Relaxed surfaces of Pd2Si (P-62m)

Miller indices refer to the conventional cell with roughly a = 6.5 Å, c = 3.4 Å. A slab's termination, or an adsorbate's site, needn't be the most stable one. Unless it was free, the lattice is the bulk crystal's, which may come from another functional.

A (11-21) slab (18 Pd and 9 Si atoms), relaxed in RPBE with the first 9 atoms held:
27
Lattice="7.4625 0 0 -1.1897 7.3671 0 0 0 20.3078" pbc="T T F"
Pd 0.084 0.098 9.622
Si 1.694 1.99 9.551
Pd 4.068 2.458 10.118
Pd 1.778 4.408 10.118
Pd 4.525 5.315 10.062
Pd 6.884 2.774 10.501
Pd 1.641 7.238 10.501
Si 5.426 0.529 10.757
Si -0.342 5.441 10.757
Pd 4.567 5.364 7.14
Si 6.107 7.172 7.24
Pd 2.203 0.316 7.669
Pd -0.04 2.226 7.669
Pd 2.772 3.256 7.741
Si 5.291 3.288 8.16
Si 2.402 5.748 8.16
Pd 5.061 0.532 8.267
Pd -0.282 5.081 8.267
Pd 1.75 2.055 12.112
Si 3.363 3.95 12.109
Pd 5.702 4.413 12.516
Pd 3.448 6.333 12.516
Pd 6.199 7.281 12.59
Pd 4.595 1.766 12.79
Pd 1.011 4.818 12.79
Si 6.94 2.364 12.909
Si 1.228 7.228 12.909

A (11-21) slab (18 Pd and 9 Si atoms), relaxed in RPBE with the first 14 atoms held:
27
Lattice="7.4625 0 0 -1.1897 7.3671 0 0 0 20.3078" pbc="T T F"
Pd 4.567 5.364 5.89
Si 6.107 7.172 5.99
Pd 2.203 0.316 6.419
Pd -0.04 2.226 6.419
Pd 2.772 3.256 6.491
Si 5.291 3.288 6.91
Si 2.402 5.748 6.91
Pd 5.061 0.532 7.017
Pd -0.282 5.081 7.017
Si 1.694 1.99 8.301
Pd 0.084 0.098 8.372
Pd 4.525 5.315 8.812
Pd 4.068 2.458 8.868
Pd 1.778 4.408 8.868
Pd 6.865 2.849 9.095
Pd 1.719 7.231 9.095
Si 5.392 0.405 9.561
Si -0.46 5.388 9.561
Pd 1.613 1.894 10.798
Si 3.218 3.78 10.927
Pd 5.553 4.24 11.249
Pd 3.301 6.158 11.249
Pd 6.061 7.119 11.316
Pd 4.44 1.601 11.531
Si 6.791 2.21 11.518
Pd 0.872 4.638 11.531
Si 1.1 7.056 11.518

A (11-21) slab (18 Pd and 9 Si atoms), relaxed in RPBE with the first 13 atoms held:
27
Lattice="7.4625 0 0 -1.1897 7.3671 0 0 0 20.3078" pbc="T T F"
Si 6.94 2.364 6.149
Si 1.228 7.228 6.149
Pd 4.595 1.766 6.268
Pd 1.011 4.818 6.268
Pd 5.702 4.413 6.542
Pd 3.448 6.333 6.542
Pd 6.199 7.281 6.467
Pd 1.75 2.055 6.946
Si 3.363 3.95 6.949
Si 5.426 0.529 8.301
Si -0.342 5.441 8.301
Pd 6.884 2.774 8.557
Pd 1.641 7.238 8.557
Pd 4.048 2.491 8.93
Pd 1.814 4.394 8.93
Pd 4.545 5.338 9.02
Pd 0.113 0.133 9.318
Si 1.692 1.988 9.597
Pd 5.087 0.55 10.762
Pd -0.268 5.109 10.762
Si 5.293 3.309 10.884
Si 2.423 5.753 10.884
Pd 2.219 0.317 11.394
Pd -0.04 2.241 11.394
Pd 2.79 3.277 11.352
Si 6.122 7.19 11.747
Pd 4.586 5.386 11.924

A (11-21) slab with H added as an adsorbate (1 H, 18 Pd and 9 Si atoms), relaxed in RPBE with the first 14 atoms held:
28
Lattice="7.4625 0 0 -1.1897 7.3671 0 0 0 20.3078" pbc="T T F"
Pd 4.567 5.364 5.89
Si 6.107 7.172 5.99
Pd 2.203 0.316 6.419
Pd -0.04 2.226 6.419
Pd 2.772 3.256 6.491
Si 5.291 3.288 6.91
Si 2.402 5.748 6.91
Pd 5.061 0.532 7.017
Pd -0.282 5.081 7.017
Si 1.694 1.99 8.301
Pd 0.084 0.098 8.372
Pd 4.525 5.315 8.812
Pd 4.068 2.458 8.868
Pd 1.778 4.408 8.868
Pd 6.841 2.862 9.103
Pd 1.757 7.227 9.131
Si -0.452 5.38 9.528
Si 5.397 0.435 9.554
Pd 1.576 1.971 10.789
Si 3.229 3.858 10.874
Pd 5.616 4.252 11.292
Pd 3.48 6.23 11.341
Pd 6.262 7.09 11.411
Si 6.731 2.113 11.487
Pd 0.938 4.868 11.493
Pd 4.34 1.676 11.558
Si 1.285 7.245 11.626
H 5.144 5.844 12.156

A (11-21) slab with H added as an adsorbate (1 H, 18 Pd and 9 Si atoms), relaxed in RPBE with the first 13 atoms held:
28
Lattice="7.4625 0 0 -1.1897 7.3671 0 0 0 20.3078" pbc="T T F"
Si 6.94 2.364 6.149
Si 1.228 7.228 6.149
Pd 4.595 1.766 6.268
Pd 1.011 4.818 6.268
Pd 5.702 4.413 6.542
Pd 3.448 6.333 6.542
Pd 6.199 7.281 6.467
Pd 1.75 2.055 6.946
Si 3.363 3.95 6.949
Si 5.426 0.529 8.301
Si -0.342 5.441 8.301
Pd 6.884 2.774 8.557
Pd 1.641 7.238 8.557
Pd 4.053 2.496 8.916
Pd 1.818 4.397 8.916
Pd 4.544 5.343 9.006
Pd 0.113 0.132 9.323
Si 1.691 1.987 9.545
Pd 5.098 0.552 10.769
Pd -0.265 5.119 10.768
Si 5.325 3.262 10.873
Si 2.376 5.774 10.873
Pd 2.738 3.215 11.354
Pd 2.193 0.353 11.469
Pd 0.002 2.22 11.472
Si 6.084 7.143 11.735
Pd 4.546 5.334 11.879
H 1.751 2.054 12.356

A (11-21) slab with H added as an adsorbate (1 H, 18 Pd and 9 Si atoms), relaxed in RPBE with the first 14 atoms held:
28
Lattice="7.4625 0 0 -1.1897 7.3671 0 0 0 20.3078" pbc="T T F"
Pd 4.567 5.364 5.89
Si 6.107 7.172 5.99
Pd 2.203 0.316 6.419
Pd -0.04 2.226 6.419
Pd 2.772 3.256 6.491
Si 5.291 3.288 6.91
Si 2.402 5.748 6.91
Pd 5.061 0.532 7.017
Pd -0.282 5.081 7.017
Si 1.694 1.99 8.301
Pd 0.084 0.098 8.372
Pd 4.525 5.315 8.812
Pd 4.068 2.458 8.868
Pd 1.778 4.408 8.868
Pd 1.721 7.23 9.082
Pd 6.858 2.874 9.151
Si 5.39 0.404 9.529
Si -0.409 5.403 9.568
Pd 1.753 1.926 10.815
Si 3.357 3.852 10.867
Pd 5.662 4.439 11.316
Pd 3.288 6.259 11.265
Pd 5.981 7.354 11.283
Si 0.979 7.003 11.446
Pd 4.744 1.728 11.466
Pd 1.005 4.582 11.547
Si 7.039 2.446 11.954
H -0.367 2.501 13.472

A (11-21) slab with OH added as an adsorbate (1 H, 1 O, 18 Pd and 9 Si atoms), relaxed in RPBE with the first 14 atoms held:
29
Lattice="7.4625 0 0 -1.1897 7.3671 0 0 0 20.3078" pbc="T T F"
Pd 4.567 5.364 5.89
Si 6.107 7.172 5.99
Pd 2.203 0.316 6.419
Pd -0.04 2.226 6.419
Pd 2.772 3.256 6.491
Si 5.291 3.288 6.91
Si 2.402 5.748 6.91
Pd 5.061 0.532 7.017
Pd -0.282 5.081 7.017
Si 1.694 1.99 8.301
Pd 0.084 0.098 8.372
Pd 4.525 5.315 8.812
Pd 4.068 2.458 8.868
Pd 1.778 4.408 8.868
Pd 6.848 2.887 9.116
Pd 1.706 7.234 9.092
Si 5.392 0.409 9.525
Si -0.409 5.398 9.555
Pd 1.74 1.935 10.822
Si 3.36 3.859 10.862
Pd 7.17 0.009 11.294
Pd 5.669 4.435 11.311
Pd 3.285 6.263 11.258
Pd 4.766 1.739 11.467
Pd 0.994 4.582 11.54
Si 0.972 7.003 11.454
Si 7.045 2.446 12.045
O -0.284 2.37 13.727
H -0.515 3.188 14.199

A (11-21) slab with OH added as an adsorbate (1 H, 1 O, 18 Pd and 9 Si atoms), relaxed in RPBE with the first 13 atoms held:
29
Lattice="7.4625 0 0 -1.1897 7.3671 0 0 0 20.3078" pbc="T T F"
Si 6.94 2.364 6.149
Si 1.228 7.228 6.149
Pd 4.595 1.766 6.268
Pd 1.011 4.818 6.268
Pd 5.702 4.413 6.542
Pd 3.448 6.333 6.542
Pd 6.199 7.281 6.467
Pd 1.75 2.055 6.946
Si 3.363 3.95 6.949
Si 5.426 0.529 8.301
Si -0.342 5.441 8.301
Pd 6.884 2.774 8.557
Pd 1.641 7.238 8.557
Pd 4.045 2.484 8.931
Pd 1.803 4.387 8.932
Pd 4.538 5.34 8.978
Pd 0.096 0.112 9.382
Si 1.68 1.969 9.554
Pd 5.112 0.593 10.808
Pd -0.228 5.142 10.809
Si 5.308 3.25 10.887
Si 2.368 5.76 10.879
Pd 2.774 3.259 11.331
Pd 2.226 0.352 11.366
Pd -0.01 2.246 11.364
Pd 4.57 5.364 11.779
Si 6.151 7.206 12.012
O 6.198 7.158 13.709
H 6.858 0.471 14.158

A (30-32) slab (54 Pd and 27 Si atoms), relaxed in r2SCAN:
81
Lattice="6.4633 0 0 0 15.37 0 0 0 25.0352" pbc="T T F"
Pd 2.515 1.812 7.215
Si 3.196 4.068 7.416
Pd 1.308 14.648 7.387
Si 0.193 1.545 7.511
Pd 1.671 11.824 7.531
Pd 0.704 3.919 7.611
Pd 2.326 6.322 7.712
Si 0.03 6.909 7.733
Pd 1.138 9.016 7.814
Pd 5.52 10.755 8.358
Pd 4.528 8.125 8.453
Pd 4.922 5.333 8.554
Si 3.196 10.357 8.596
Si 6.353 12.956 8.577
Si 3.195 0.061 8.686
Pd 4.774 2.563 8.676
Pd 3.866 12.966 8.77
Pd 5.541 15.267 8.896
Pd 2.485 4.126 9.747
Pd 1.331 1.54 9.774
Si 6.456 3.931 9.944
Si 3.273 6.475 9.915
Si 6.419 9.1 9.909
Pd 1.639 14.085 10.035
Pd 0.705 6.304 10.094
Pd 2.38 8.708 10.241
Pd 1.177 11.272 10.228
Pd 4.457 10.499 10.967
Pd 5.595 13.085 10.961
Pd 4.979 7.694 11.24
Si 3.229 12.787 11.218
Pd 3.884 15.366 11.194
Si 6.416 15.354 11.233
Si 3.234 2.581 11.346
Pd 4.59 4.893 11.432
Pd 5.575 2.252 11.474
Pd 1.189 4.025 12.229
Pd 2.436 6.585 12.252
Pd 1.667 1.203 12.518
Pd 0.711 8.888 12.518
Si 3.249 8.888 12.518
Si 0.027 11.42 12.47
Si 0.027 6.355 12.565
Pd 2.436 11.191 12.783
Pd 1.189 13.75 12.806
Pd 5.575 0.154 13.562
Pd 4.59 12.882 13.603
Si 3.234 15.194 13.689
Pd 3.884 2.409 13.841
Si 6.416 2.421 13.802
Si 3.229 4.988 13.817
Pd 4.979 10.081 13.795
Pd 5.595 4.69 14.074
Pd 4.457 7.277 14.068
Pd 1.177 6.503 14.808
Pd 2.38 9.067 14.795
Pd 0.705 11.471 14.941
Pd 1.639 3.69 15
Si 6.419 8.676 15.127
Si 3.273 11.3 15.12
Si 6.456 13.844 15.091
Pd 1.331 0.865 15.261
Pd 2.485 13.65 15.288
Pd 5.541 2.508 16.139
Si 3.195 2.344 16.349
Pd 3.866 4.81 16.266
Si 3.196 7.418 16.439
Pd 4.774 15.213 16.36
Si 6.353 4.819 16.458
Pd 4.922 12.442 16.481
Pd 4.528 9.65 16.582
Pd 5.52 7.02 16.677
Pd 1.138 8.759 17.222
Si 0.03 10.866 17.302
Pd 2.326 11.453 17.323
Pd 0.704 13.856 17.425
Si 0.193 0.86 17.524
Pd 1.671 5.951 17.505
Pd 1.308 3.127 17.648
Si 3.196 13.707 17.619
Pd 2.515 0.593 17.82
